Relaxed crystal structures

Hf15ReO32 (P1), relaxed in r2SCAN:
{"group": "P1", "cell": {"a": 8.94, "b": 8.824, "c": 8.856, "alpha": 110.73, "beta": 107.39, "gamma": 110.44}, "sites": [["Re", "1a", 0.0541, 0.8929, 0.9124], ["Hf", "1a", 0.7324, 0.8659, 0.0943], ["Hf", "1a", 0.4938, 0.1384, 0.1249], ["Hf", "1a", 0.2673, 0.6116, 0.8816], ["Hf", "1a", 0.5174, 0.885, 0.3937], ["Hf", "1a", 0.234, 0.8656, 0.5927], ["Hf", "1a", 0.9807, 0.1297, 0.6162], ["Hf", "1a", 0.7691, 0.6243, 0.3896], ["Hf", "1a", 0.5149, 0.3823, 0.9041], ["Hf", "1a", 0.2299, 0.362, 0.0988], ["Hf", "1a", 0.9797, 0.6332, 0.1153], ["Hf", "1a", 0.7644, 0.1184, 0.8818], ["Hf", "1a", 0.0165, 0.3845, 0.4014], ["Hf", "1a", 0.7395, 0.3743, 0.6082], ["Hf", "1a", 0.4816, 0.636, 0.6157], ["Hf", "1a", 0.2702, 0.1248, 0.389], ["O", "1a", 0.254, 0.973, 0.8491], ["O", "1a", 0.8583, 0.1489, 0.1529], ["O", "1a", 0.6117, 0.2124, 0.9697], ["O", "1a", 0.4904, 0.8922, 0.0389], ["O", "1a", 0.4819, 0.893, 0.6193], ["O", "1a", 0.5153, 0.1129, 0.3725], ["O", "1a", 0.2602, 0.6479, 0.6551], ["O", "1a", 0.7443, 0.365, 0.3546], ["O", "1a", 0.7467, 0.9633, 0.3502], ["O", "1a", 0.3641, 0.1482, 0.649], ["O", "1a", 0.11, 0.2108, 0.4669], ["O", "1a", 0.9985, 0.8954, 0.5306], ["O", "1a", 0.9798, 0.8863, 0.1149], ["O", "1a", 0.0053, 0.0926, 0.8698], ["O", "1a", 0.7593, 0.6453, 0.1555], ["O", "1a", 0.236, 0.3482, 0.8461], ["O", "1a", 0.7425, 0.4582, 0.8528], ["O", "1a", 0.358, 0.6405, 0.1478], ["O", "1a", 0.114, 0.7119, 0.9659], ["O", "1a", 0.9987, 0.3953, 0.0297], ["O", "1a", 0.992, 0.3946, 0.6362], ["O", "1a", 0.0098, 0.6046, 0.3611], ["O", "1a", 0.7627, 0.1442, 0.6548], ["O", "1a", 0.2343, 0.8602, 0.3401], ["O", "1a", 0.2416, 0.4559, 0.3488], ["O", "1a", 0.8704, 0.6581, 0.6625], ["O", "1a", 0.6138, 0.7168, 0.4695], ["O", "1a", 0.4998, 0.3991, 0.5336], ["O", "1a", 0.49, 0.3949, 0.1385], ["O", "1a", 0.5035, 0.5995, 0.8645], ["O", "1a", 0.2632, 0.1398, 0.1531], ["O", "1a", 0.7078, 0.8617, 0.8466]]}

NiHf15O32 (P1), relaxed in r2SCAN:
{"group": "P1", "cell": {"a": 9.131, "b": 8.609, "c": 8.698, "alpha": 108.77, "beta": 107.55, "gamma": 110.69}, "sites": [["Ni", "1a", 0.0595, 0.8837, 0.9022], ["Hf", "1a", 0.734, 0.87, 0.075], ["Hf", "1a", 0.4753, 0.1243, 0.1221], ["Hf", "1a", 0.2691, 0.6059, 0.8777], ["Hf", "1a", 0.5374, 0.8803, 0.3577], ["Hf", "1a", 0.2297, 0.8683, 0.5788], ["Hf", "1a", 0.9807, 0.1208, 0.6229], ["Hf", "1a", 0.7814, 0.623, 0.3953], ["Hf", "1a", 0.5173, 0.3837, 0.9123], ["Hf", "1a", 0.2227, 0.3395, 0.0898], ["Hf", "1a", 0.9834, 0.6491, 0.11], ["Hf", "1a", 0.7815, 0.169, 0.9013], ["Hf", "1a", 0.0197, 0.382, 0.4085], ["Hf", "1a", 0.7444, 0.3692, 0.6104], ["Hf", "1a", 0.4832, 0.6529, 0.603], ["Hf", "1a", 0.2938, 0.1777, 0.4137], ["O", "1a", 0.2536, 0.9655, 0.8504], ["O", "1a", 0.8792, 0.1584, 0.152], ["O", "1a", 0.5981, 0.1966, 0.9727], ["O", "1a", 0.4965, 0.887, 0.0688], ["O", "1a", 0.4181, 0.8334, 0.5166], ["O", "1a", 0.5073, 0.1144, 0.3774], ["O", "1a", 0.2601, 0.6473, 0.6487], ["O", "1a", 0.7493, 0.3556, 0.3567], ["O", "1a", 0.7738, 0.9784, 0.3475], ["O", "1a", 0.3781, 0.158, 0.6569], ["O", "1a", 0.1138, 0.2128, 0.4819], ["O", "1a", 0.9985, 0.8879, 0.5334], ["O", "1a", 0.9119, 0.8182, 0.0054], ["O", "1a", 0.0007, 0.0777, 0.8645], ["O", "1a", 0.7582, 0.6449, 0.1505], ["O", "1a", 0.2396, 0.3391, 0.8455], ["O", "1a", 0.7435, 0.4148, 0.8572], ["O", "1a", 0.3536, 0.625, 0.1418], ["O", "1a", 0.13, 0.7277, 0.9711], ["O", "1a", 1.0236, 0.4114, 0.0365], ["O", "1a", 0.9979, 0.3954, 0.6492], ["O", "1a", 0.0127, 0.598, 0.3507], ["O", "1a", 0.7552, 0.1262, 0.6428], ["O", "1a", 0.1735, 0.8962, 0.3304], ["O", "1a", 0.2485, 0.415, 0.3514], ["O", "1a", 0.8912, 0.6604, 0.6694], ["O", "1a", 0.6324, 0.7262, 0.4675], ["O", "1a", 0.5365, 0.4297, 0.5535], ["O", "1a", 0.4856, 0.3859, 0.1448], ["O", "1a", 0.5034, 0.5991, 0.8571], ["O", "1a", 0.2371, 0.1049, 0.1349], ["O", "1a", 0.6613, 0.8935, 0.8339]]}

HfO2 (Cc), no spin, relaxed in r2SCAN:
{"group": "Cc", "cell": {"a": 10.178, "b": 10.151, "c": 5.282, "beta": 94.6}, "sites": [["Hf", "4a", 0, 0.1089, 0], ["Hf", "4a", 0.0212, 0.3869, 0.5374], ["Hf", "4a", 0.2342, 0.3503, 0.0817], ["Hf", "4a", 0.2657, 0.112, 0.6044], ["O", "4a", 0.0656, 0.274, 0.2188], ["O", "4a", 0.1082, 0.2341, 0.7456], ["O", "4a", 0.137, 0.0205, 0.3246], ["O", "4a", 0.1472, 0.4918, 0.8303], ["O", "4a", 0.3236, 0.2808, 0.4381], ["O", "4a", 0.3432, 0.2078, 0.9413], ["O", "4a", 0.3943, 0.0239, 0.306], ["O", "4a", 0.3993, 0.4646, 0.1601]]}

CuHf15O32 (P1), relaxed in r2SCAN:
{"group": "P1", "cell": {"a": 8.9, "b": 8.801, "c": 8.859, "alpha": 110.74, "beta": 107.61, "gamma": 110.13}, "sites": [["Cu", "1a", 0.0602, 0.9063, 0.9174], ["Hf", "1a", 0.7357, 0.8664, 0.0951], ["Hf", "1a", 0.4905, 0.1359, 0.1211], ["Hf", "1a", 0.267, 0.6156, 0.8839], ["Hf", "1a", 0.517, 0.8823, 0.3958], ["Hf", "1a", 0.2353, 0.867, 0.5962], ["Hf", "1a", 0.9823, 0.1298, 0.6181], ["Hf", "1a", 0.7683, 0.6214, 0.3769], ["Hf", "1a", 0.5125, 0.3793, 0.8993], ["Hf", "1a", 0.2289, 0.3589, 0.0973], ["Hf", "1a", 0.9835, 0.6371, 0.1109], ["Hf", "1a", 0.7666, 0.115, 0.8824], ["Hf", "1a", 0.0173, 0.3855, 0.4025], ["Hf", "1a", 0.7313, 0.3619, 0.6038], ["Hf", "1a", 0.4814, 0.6337, 0.6192], ["Hf", "1a", 0.2624, 0.1161, 0.3801], ["O", "1a", 0.2604, 0.9798, 0.8534], ["O", "1a", 0.8585, 0.1499, 0.1539], ["O", "1a", 0.6135, 0.2136, 0.97], ["O", "1a", 0.4934, 0.8926, 0.0382], ["O", "1a", 0.4857, 0.8914, 0.6236], ["O", "1a", 0.5114, 0.1065, 0.3679], ["O", "1a", 0.2588, 0.6482, 0.6558], ["O", "1a", 0.744, 0.3693, 0.3598], ["O", "1a", 0.7469, 0.9611, 0.3512], ["O", "1a", 0.3651, 0.1462, 0.6457], ["O", "1a", 0.1144, 0.2173, 0.4731], ["O", "1a", 0.9999, 0.8957, 0.5289], ["O", "1a", 0.992, 0.8991, 0.1359], ["O", "1a", 0.0049, 0.0945, 0.8681], ["O", "1a", 0.7591, 0.6441, 0.1503], ["O", "1a", 0.2366, 0.3501, 0.8466], ["O", "1a", 0.7422, 0.4592, 0.8509], ["O", "1a", 0.3602, 0.6415, 0.149], ["O", "1a", 0.1138, 0.7184, 0.9641], ["O", "1a", 0.9993, 0.3958, 0.0284], ["O", "1a", 0.9892, 0.3982, 0.6374], ["O", "1a", 0.0086, 0.605, 0.3618], ["O", "1a", 0.7602, 0.1438, 0.6539], ["O", "1a", 0.2389, 0.856, 0.3419], ["O", "1a", 0.2432, 0.4588, 0.3499], ["O", "1a", 0.8735, 0.6707, 0.6748], ["O", "1a", 0.6226, 0.7154, 0.4769], ["O", "1a", 0.5006, 0.3975, 0.5312], ["O", "1a", 0.4923, 0.398, 0.1379], ["O", "1a", 0.5029, 0.5988, 0.8626], ["O", "1a", 0.2642, 0.1424, 0.1524], ["O", "1a", 0.714, 0.8586, 0.8485]]}

CuHf15O32 (P1), relaxed in PBE0:
{"group": "P1", "cell": {"a": 8.9, "b": 8.799, "c": 8.862, "alpha": 110.72, "beta": 107.58, "gamma": 110.09}, "sites": [["Cu", "1a", 0.0647, 0.9098, 0.9223], ["Hf", "1a", 0.7361, 0.8669, 0.095], ["Hf", "1a", 0.492, 0.1366, 0.1212], ["Hf", "1a", 0.2674, 0.6167, 0.8847], ["Hf", "1a", 0.5173, 0.8809, 0.3955], ["Hf", "1a", 0.2351, 0.8669, 0.5958], ["Hf", "1a", 0.9831, 0.1302, 0.6183], ["Hf", "1a", 0.7677, 0.6222, 0.3749], ["Hf", "1a", 0.5133, 0.3797, 0.8985], ["Hf", "1a", 0.2295, 0.3597, 0.0974], ["Hf", "1a", 0.9848, 0.6381, 0.1102], ["Hf", "1a", 0.7677, 0.1156, 0.8832], ["Hf", "1a", 0.0176, 0.3858, 0.4026], ["Hf", "1a", 0.73, 0.3594, 0.6027], ["Hf", "1a", 0.4812, 0.6338, 0.6188], ["Hf", "1a", 0.2629, 0.1167, 0.3807], ["O", "1a", 0.259, 0.9773, 0.8542], ["O", "1a", 0.8566, 0.1498, 0.1542], ["O", "1a", 0.6122, 0.2122, 0.9683], ["O", "1a", 0.4939, 0.8925, 0.0391], ["O", "1a", 0.4849, 0.8901, 0.6226], ["O", "1a", 0.5113, 0.1059, 0.3682], ["O", "1a", 0.2582, 0.6472, 0.6551], ["O", "1a", 0.7433, 0.3708, 0.3612], ["O", "1a", 0.7468, 0.9591, 0.3515], ["O", "1a", 0.3633, 0.1456, 0.6457], ["O", "1a", 0.1128, 0.2162, 0.4725], ["O", "1a", 0.9996, 0.8952, 0.5298], ["O", "1a", 0.9928, 0.8998, 0.1353], ["O", "1a", 0.0065, 0.0947, 0.8706], ["O", "1a", 0.7596, 0.6436, 0.1489], ["O", "1a", 0.2361, 0.3507, 0.8469], ["O", "1a", 0.7428, 0.4582, 0.8506], ["O", "1a", 0.3588, 0.6409, 0.1487], ["O", "1a", 0.1149, 0.7203, 0.9649], ["O", "1a", 0.9993, 0.3956, 0.0291], ["O", "1a", 0.9884, 0.398, 0.637], ["O", "1a", 0.0082, 0.6054, 0.3626], ["O", "1a", 0.7602, 0.1423, 0.6534], ["O", "1a", 0.2383, 0.8565, 0.343], ["O", "1a", 0.2426, 0.4569, 0.35], ["O", "1a", 0.8743, 0.6725, 0.6767], ["O", "1a", 0.6209, 0.7134, 0.4755], ["O", "1a", 0.5007, 0.3971, 0.533], ["O", "1a", 0.4923, 0.3972, 0.1359], ["O", "1a", 0.5028, 0.5995, 0.8634], ["O", "1a", 0.266, 0.1426, 0.1528], ["O", "1a", 0.7132, 0.8585, 0.8485]]}

MnHf15O32 (P1), relaxed in r2SCAN:
{"group": "P1", "cell": {"a": 8.963, "b": 8.768, "c": 8.821, "alpha": 110.58, "beta": 107.37, "gamma": 110.58}, "sites": [["Mn", "1a", 0.0584, 0.8905, 0.9121], ["Hf", "1a", 0.7352, 0.8661, 0.0929], ["Hf", "1a", 0.4913, 0.1359, 0.1259], ["Hf", "1a", 0.2686, 0.6129, 0.8834], ["Hf", "1a", 0.5179, 0.884, 0.3903], ["Hf", "1a", 0.2347, 0.8667, 0.5954], ["Hf", "1a", 0.9802, 0.1279, 0.6173], ["Hf", "1a", 0.7726, 0.628, 0.3933], ["Hf", "1a", 0.5154, 0.3821, 0.906], ["Hf", "1a", 0.2257, 0.3521, 0.0945], ["Hf", "1a", 0.9824, 0.6368, 0.1137], ["Hf", "1a", 0.764, 0.1195, 0.8818], ["Hf", "1a", 0.0175, 0.3847, 0.4023], ["Hf", "1a", 0.7436, 0.3774, 0.6117], ["Hf", "1a", 0.481, 0.6362, 0.6142], ["Hf", "1a", 0.2722, 0.129, 0.3899], ["O", "1a", 0.2463, 0.9625, 0.8514], ["O", "1a", 0.8579, 0.1504, 0.1532], ["O", "1a", 0.6051, 0.2047, 0.9663], ["O", "1a", 0.4925, 0.8915, 0.0426], ["O", "1a", 0.4782, 0.8902, 0.6126], ["O", "1a", 0.5181, 0.1154, 0.375], ["O", "1a", 0.2618, 0.6473, 0.6548], ["O", "1a", 0.7464, 0.3693, 0.3586], ["O", "1a", 0.7479, 0.9618, 0.3502], ["O", "1a", 0.3638, 0.1493, 0.6508], ["O", "1a", 0.1067, 0.2057, 0.4646], ["O", "1a", 1.0011, 0.8957, 0.5313], ["O", "1a", 0.9732, 0.8785, 0.0959], ["O", "1a", 0.0035, 0.0815, 0.8698], ["O", "1a", 0.7626, 0.6464, 0.1575], ["O", "1a", 0.2348, 0.3452, 0.846], ["O", "1a", 0.7419, 0.4542, 0.8535], ["O", "1a", 0.3531, 0.6374, 0.1472], ["O", "1a", 0.119, 0.7223, 0.9664], ["O", "1a", 1, 0.3943, 0.0271], ["O", "1a", 0.9941, 0.3964, 0.6387], ["O", "1a", 0.0134, 0.6052, 0.3612], ["O", "1a", 0.7637, 0.1438, 0.6547], ["O", "1a", 0.232, 0.8642, 0.3392], ["O", "1a", 0.2403, 0.447, 0.3467], ["O", "1a", 0.8785, 0.6711, 0.6761], ["O", "1a", 0.615, 0.7169, 0.4694], ["O", "1a", 0.5036, 0.4007, 0.5341], ["O", "1a", 0.4886, 0.3931, 0.1392], ["O", "1a", 0.503, 0.5978, 0.8647], ["O", "1a", 0.2579, 0.1272, 0.1457], ["O", "1a", 0.7009, 0.8624, 0.8455]]}

CrHf15O32 (P1), relaxed in r2SCAN:
{"group": "P1", "cell": {"a": 8.938, "b": 8.795, "c": 8.811, "alpha": 110.61, "beta": 107.16, "gamma": 110.65}, "sites": [["Cr", "1a", 0.0461, 0.8811, 0.903], ["Hf", "1a", 0.7351, 0.8673, 0.0927], ["Hf", "1a", 0.4896, 0.1362, 0.1244], ["Hf", "1a", 0.268, 0.6131, 0.8835], ["Hf", "1a", 0.5161, 0.8816, 0.3894], ["Hf", "1a", 0.2345, 0.8675, 0.5968], ["Hf", "1a", 0.9801, 0.1278, 0.6176], ["Hf", "1a", 0.7699, 0.6267, 0.3857], ["Hf", "1a", 0.5159, 0.3823, 0.9024], ["Hf", "1a", 0.2253, 0.3505, 0.0926], ["Hf", "1a", 0.9851, 0.6349, 0.1117], ["Hf", "1a", 0.7639, 0.1181, 0.8805], ["Hf", "1a", 0.018, 0.385, 0.4009], ["Hf", "1a", 0.7405, 0.3705, 0.6078], ["Hf", "1a", 0.4807, 0.6352, 0.6141], ["Hf", "1a", 0.2713, 0.1273, 0.3864], ["O", "1a", 0.2444, 0.9613, 0.8546], ["O", "1a", 0.8566, 0.1498, 0.1526], ["O", "1a", 0.6046, 0.2049, 0.9649], ["O", "1a", 0.4931, 0.892, 0.0425], ["O", "1a", 0.4784, 0.8894, 0.6136], ["O", "1a", 0.5166, 0.1127, 0.3725], ["O", "1a", 0.2614, 0.6473, 0.6552], ["O", "1a", 0.7446, 0.3715, 0.3592], ["O", "1a", 0.7471, 0.9598, 0.3498], ["O", "1a", 0.3631, 0.1481, 0.65], ["O", "1a", 0.1066, 0.205, 0.4627], ["O", "1a", 1.0004, 0.8953, 0.5315], ["O", "1a", 0.9798, 0.8838, 0.0961], ["O", "1a", 0.001, 0.0849, 0.8649], ["O", "1a", 0.7659, 0.6497, 0.1559], ["O", "1a", 0.235, 0.3467, 0.8447], ["O", "1a", 0.7428, 0.4552, 0.8523], ["O", "1a", 0.3533, 0.6366, 0.1474], ["O", "1a", 0.1138, 0.7122, 0.9622], ["O", "1a", 0.9984, 0.393, 0.0289], ["O", "1a", 0.9919, 0.3942, 0.6349], ["O", "1a", 0.0131, 0.6062, 0.3631], ["O", "1a", 0.7612, 0.1445, 0.6532], ["O", "1a", 0.2321, 0.8636, 0.3397], ["O", "1a", 0.2413, 0.4501, 0.3472], ["O", "1a", 0.8778, 0.6744, 0.679], ["O", "1a", 0.6155, 0.7163, 0.4693], ["O", "1a", 0.5044, 0.4008, 0.5356], ["O", "1a", 0.4908, 0.3962, 0.1368], ["O", "1a", 0.5049, 0.5997, 0.8651], ["O", "1a", 0.2622, 0.1363, 0.1497], ["O", "1a", 0.7039, 0.8618, 0.8447]]}

Hf15RuO32 (P1), relaxed in r2SCAN:
{"group": "P1", "cell": {"a": 8.938, "b": 8.811, "c": 8.854, "alpha": 110.84, "beta": 107.4, "gamma": 110.42}, "sites": [["Ru", "1a", 0.0535, 0.8892, 0.9099], ["Hf", "1a", 0.734, 0.8663, 0.0945], ["Hf", "1a", 0.4932, 0.1374, 0.1238], ["Hf", "1a", 0.2685, 0.6124, 0.8824], ["Hf", "1a", 0.5163, 0.8834, 0.3931], ["Hf", "1a", 0.235, 0.8666, 0.5945], ["Hf", "1a", 0.9803, 0.1293, 0.6173], ["Hf", "1a", 0.7691, 0.625, 0.3877], ["Hf", "1a", 0.5144, 0.3814, 0.9037], ["Hf", "1a", 0.2275, 0.3575, 0.0956], ["Hf", "1a", 0.9807, 0.6337, 0.1155], ["Hf", "1a", 0.7645, 0.1165, 0.8811], ["Hf", "1a", 0.0173, 0.3849, 0.4026], ["Hf", "1a", 0.7372, 0.3704, 0.6072], ["Hf", "1a", 0.4815, 0.6349, 0.6155], ["Hf", "1a", 0.2673, 0.122, 0.3859], ["O", "1a", 0.2574, 0.9756, 0.8513], ["O", "1a", 0.8581, 0.1495, 0.1533], ["O", "1a", 0.6127, 0.2132, 0.9703], ["O", "1a", 0.4924, 0.8922, 0.0394], ["O", "1a", 0.4826, 0.8923, 0.62], ["O", "1a", 0.5139, 0.111, 0.3704], ["O", "1a", 0.2606, 0.6474, 0.655], ["O", "1a", 0.7452, 0.3683, 0.3586], ["O", "1a", 0.7468, 0.9629, 0.3507], ["O", "1a", 0.3655, 0.1484, 0.6479], ["O", "1a", 0.1107, 0.2117, 0.4686], ["O", "1a", 0.9997, 0.8958, 0.53], ["O", "1a", 0.9833, 0.8884, 0.1196], ["O", "1a", 0.0021, 0.0902, 0.8655], ["O", "1a", 0.7593, 0.645, 0.1556], ["O", "1a", 0.2367, 0.3476, 0.8458], ["O", "1a", 0.7433, 0.4603, 0.853], ["O", "1a", 0.3574, 0.6388, 0.1473], ["O", "1a", 0.1195, 0.7178, 0.9713], ["O", "1a", 0.9989, 0.3948, 0.0282], ["O", "1a", 0.9924, 0.397, 0.6388], ["O", "1a", 0.0101, 0.6045, 0.3616], ["O", "1a", 0.7609, 0.1451, 0.6542], ["O", "1a", 0.2357, 0.8592, 0.3412], ["O", "1a", 0.241, 0.4534, 0.3474], ["O", "1a", 0.8742, 0.6665, 0.6703], ["O", "1a", 0.6155, 0.7175, 0.4708], ["O", "1a", 0.5002, 0.3981, 0.5313], ["O", "1a", 0.4901, 0.3951, 0.1394], ["O", "1a", 0.5036, 0.5986, 0.8642], ["O", "1a", 0.2603, 0.1342, 0.1484], ["O", "1a", 0.7079, 0.8603, 0.8471]]}

Hf15WO32 (P1), relaxed in r2SCAN:
{"group": "P1", "cell": {"a": 8.841, "b": 8.849, "c": 8.849, "alpha": 110.79, "beta": 107.4, "gamma": 110.33}, "sites": [["W", "1a", 0.0231, 0.8892, 0.9066], ["Hf", "1a", 0.7345, 0.866, 0.0993], ["Hf", "1a", 0.4848, 0.1344, 0.1196], ["Hf", "1a", 0.2656, 0.6168, 0.8824], ["Hf", "1a", 0.5165, 0.8841, 0.4001], ["Hf", "1a", 0.2334, 0.8655, 0.6007], ["Hf", "1a", 0.9833, 0.1327, 0.6166], ["Hf", "1a", 0.7685, 0.6196, 0.3862], ["Hf", "1a", 0.516, 0.3834, 0.9012], ["Hf", "1a", 0.2325, 0.3655, 0.0993], ["Hf", "1a", 0.9831, 0.6328, 0.1155], ["Hf", "1a", 0.7662, 0.1145, 0.8823], ["Hf", "1a", 0.017, 0.3836, 0.3996], ["Hf", "1a", 0.7371, 0.3709, 0.6037], ["Hf", "1a", 0.4855, 0.6338, 0.6179], ["Hf", "1a", 0.2675, 0.1168, 0.3846], ["O", "1a", 0.2388, 0.9566, 0.8525], ["O", "1a", 0.8625, 0.1449, 0.1485], ["O", "1a", 0.6093, 0.2104, 0.967], ["O", "1a", 0.4969, 0.8953, 0.0315], ["O", "1a", 0.4922, 0.8947, 0.6371], ["O", "1a", 0.5098, 0.1069, 0.3649], ["O", "1a", 0.2598, 0.6447, 0.6535], ["O", "1a", 0.7422, 0.3584, 0.3491], ["O", "1a", 0.7463, 0.9644, 0.3507], ["O", "1a", 0.3623, 0.1443, 0.6497], ["O", "1a", 0.1138, 0.2147, 0.4679], ["O", "1a", 0.9987, 0.8958, 0.5296], ["O", "1a", 0.9941, 0.8955, 0.1346], ["O", "1a", 0.0075, 0.101, 0.8612], ["O", "1a", 0.7599, 0.6456, 0.1538], ["O", "1a", 0.2404, 0.3556, 0.8471], ["O", "1a", 0.7438, 0.4602, 0.8515], ["O", "1a", 0.3617, 0.6454, 0.1479], ["O", "1a", 0.1086, 0.712, 0.965], ["O", "1a", 0.9955, 0.3931, 0.0308], ["O", "1a", 0.9917, 0.3941, 0.6349], ["O", "1a", 0.01, 0.6057, 0.3644], ["O", "1a", 0.7594, 0.1449, 0.6537], ["O", "1a", 0.2419, 0.8557, 0.3477], ["O", "1a", 0.2475, 0.4657, 0.3518], ["O", "1a", 0.8658, 0.6511, 0.6526], ["O", "1a", 0.6138, 0.7165, 0.4686], ["O", "1a", 0.4968, 0.3949, 0.5312], ["O", "1a", 0.4912, 0.3946, 0.1367], ["O", "1a", 0.5086, 0.6051, 0.8642], ["O", "1a", 0.2559, 0.1447, 0.152], ["O", "1a", 0.7453, 0.8544, 0.8479]]}

Hf15VO32 (P1), relaxed in r2SCAN:
{"group": "P1", "cell": {"a": 8.919, "b": 8.8, "c": 8.829, "alpha": 110.78, "beta": 107.26, "gamma": 110.46}, "sites": [["V", "1a", 0.043, 0.8766, 0.9007], ["Hf", "1a", 0.7362, 0.8677, 0.095], ["Hf", "1a", 0.4888, 0.1356, 0.1219], ["Hf", "1a", 0.2695, 0.6137, 0.8846], ["Hf", "1a", 0.5149, 0.8806, 0.3921], ["Hf", "1a", 0.2353, 0.8682, 0.5983], ["Hf", "1a", 0.9804, 0.129, 0.6187], ["Hf", "1a", 0.7681, 0.6247, 0.3822], ["Hf", "1a", 0.5152, 0.3813, 0.9008], ["Hf", "1a", 0.2264, 0.3521, 0.0939], ["Hf", "1a", 0.9847, 0.6349, 0.1144], ["Hf", "1a", 0.7651, 0.1161, 0.8815], ["Hf", "1a", 0.0179, 0.3857, 0.4031], ["Hf", "1a", 0.7339, 0.3639, 0.604], ["Hf", "1a", 0.4809, 0.6341, 0.6157], ["Hf", "1a", 0.2655, 0.1211, 0.3813], ["O", "1a", 0.2489, 0.9653, 0.8536], ["O", "1a", 0.8577, 0.1503, 0.1537], ["O", "1a", 0.6097, 0.2102, 0.9677], ["O", "1a", 0.4943, 0.8926, 0.0404], ["O", "1a", 0.4816, 0.8904, 0.6195], ["O", "1a", 0.5129, 0.1087, 0.3692], ["O", "1a", 0.2607, 0.6464, 0.6555], ["O", "1a", 0.744, 0.3713, 0.3611], ["O", "1a", 0.7467, 0.9611, 0.351], ["O", "1a", 0.3646, 0.1474, 0.6479], ["O", "1a", 0.1091, 0.21, 0.4674], ["O", "1a", 1, 0.8961, 0.53], ["O", "1a", 0.9861, 0.8906, 0.1125], ["O", "1a", 0.0016, 0.0877, 0.8655], ["O", "1a", 0.7634, 0.6474, 0.1549], ["O", "1a", 0.2363, 0.3471, 0.8452], ["O", "1a", 0.7454, 0.461, 0.8525], ["O", "1a", 0.356, 0.6376, 0.1477], ["O", "1a", 0.1212, 0.7222, 0.9707], ["O", "1a", 0.9987, 0.3942, 0.0285], ["O", "1a", 0.9914, 0.3985, 0.6397], ["O", "1a", 0.011, 0.6056, 0.3634], ["O", "1a", 0.7591, 0.1446, 0.6534], ["O", "1a", 0.235, 0.86, 0.3413], ["O", "1a", 0.2412, 0.453, 0.3479], ["O", "1a", 0.8801, 0.6794, 0.6803], ["O", "1a", 0.6165, 0.716, 0.4709], ["O", "1a", 0.5022, 0.3988, 0.5339], ["O", "1a", 0.4914, 0.3966, 0.1366], ["O", "1a", 0.5048, 0.5998, 0.8652], ["O", "1a", 0.2632, 0.1385, 0.1505], ["O", "1a", 0.7094, 0.8596, 0.8466]]}
